Relaxed crystal structures

KCuNb3O9 (Pnc2), relaxed in r2SCAN+U:
{"group": "Pnc2", "cell": {"a": 8.832, "b": 10.14, "c": 7.716}, "sites": [["K", "4c", 0.414, 0.2386, 0], ["Cu", "2a", 0, 0, 0.0001], ["Cu", "2a", 0, 0, 0.5078], ["Nb", "4c", 0.0707, 0.2474, 0.2472], ["Nb", "4c", 0.2952, 0.5624, 0.7452], ["Nb", "4c", 0.3041, 0.5635, 0.2358], ["O", "2b", 0.5, 0, 0.1954], ["O", "2b", 0.5, 0, 0.82], ["O", "4c", 0.0594, 0.1853, 0.0085], ["O", "4c", 0.0838, 0.6135, 0.1913], ["O", "4c", 0.0836, 0.6158, 0.8284], ["O", "4c", 0.2233, 0.5525, 0.5109], ["O", "4c", 0.2254, 0.1184, 0.2985], ["O", "4c", 0.2257, 0.1223, 0.7222], ["O", "4c", 0.3539, 0.7485, 0.7586], ["O", "4c", 0.3534, 0.5599, 0.007]]}

K2Cu3Ge5O14 (P-1), relaxed in r2SCAN+U:
{"group": "P-1", "cell": {"a": 6.212, "b": 7.169, "c": 7.846, "alpha": 81.6, "beta": 71.51, "gamma": 80.2}, "sites": [["K", "2i", 0.2727, 0.514, 0.8413], ["Cu", "1a", 0, 0, 0], ["Cu", "2i", 0.3438, 0.0277, 0.6723], ["Ge", "1d", 0.5, 0, 0], ["Ge", "2i", 0.1734, 0.7301, 0.3036], ["Ge", "2i", 0.2101, 0.2622, 0.3145], ["O", "2i", 0.0556, 0.1843, 0.7809], ["O", "2i", 0.08, 0.7223, 0.544], ["O", "2i", 0.2292, 0.1729, 0.1152], ["O", "2i", 0.2665, 0.498, 0.2348], ["O", "2i", 0.3165, 0.8929, 0.9072], ["O", "2i", 0.3985, 0.1621, 0.4356], ["O", "2i", 0.4287, 0.828, 0.2187]]}

Rb4CuSi2O7 (P-1), relaxed in r2SCAN+U:
{"group": "P-1", "cell": {"a": 6.283, "b": 7.119, "c": 7.154, "alpha": 114.49, "beta": 100.52, "gamma": 107.75}, "sites": [["Rb", "2i", 0.1809, 0.4211, 0.7792], ["Rb", "2i", 0.4345, 0.9564, 0.723], ["Cu", "1a", 0, 0, 0], ["Si", "2i", 0.2825, 0.4203, 0.2751], ["O", "1h", 0.5, 0.5, 0.5], ["O", "2i", 0.0251, 0.2605, 0.2676], ["O", "2i", 0.2952, 0.6419, 0.2626], ["O", "2i", 0.3136, 0.2299, 0.0641]]}

YbCuW2O8 (P2/c), relaxed in r2SCAN+U:
{"group": "P2/c", "cell": {"a": 4.971, "b": 5.923, "c": 10.91, "beta": 114.52}, "sites": [["Yb", "2e", 0, 0.1753, 0.25], ["Cu", "2f", 0.5, 0.782, 0.25], ["W", "4g", 0.239, 0.3241, 0.9875], ["O", "4g", 0.1547, 0.4109, 0.6092], ["O", "4g", 0.2168, 0.1334, 0.1096], ["O", "4g", 0.2736, 0.1381, 0.8643], ["O", "4g", 0.3454, 0.3904, 0.4035]]}

Ba2CuGe2O7 (P-421m), relaxed in r2SCAN+U:
{"group": "P-42_1m", "cell": {"a": 8.504, "c": 5.433}, "sites": [["Ba", "4e", 0.1663, 0.6663, 0.4921], ["Cu", "2a", 0, 0, 0], ["Ge", "4e", 0.3614, 0.8614, 0.0244], ["O", "2c", 0, 0.5, 0.8487], ["O", "4e", 0.3662, 0.8662, 0.7072], ["O", "8f", 0.0814, 0.1857, 0.8331]]}
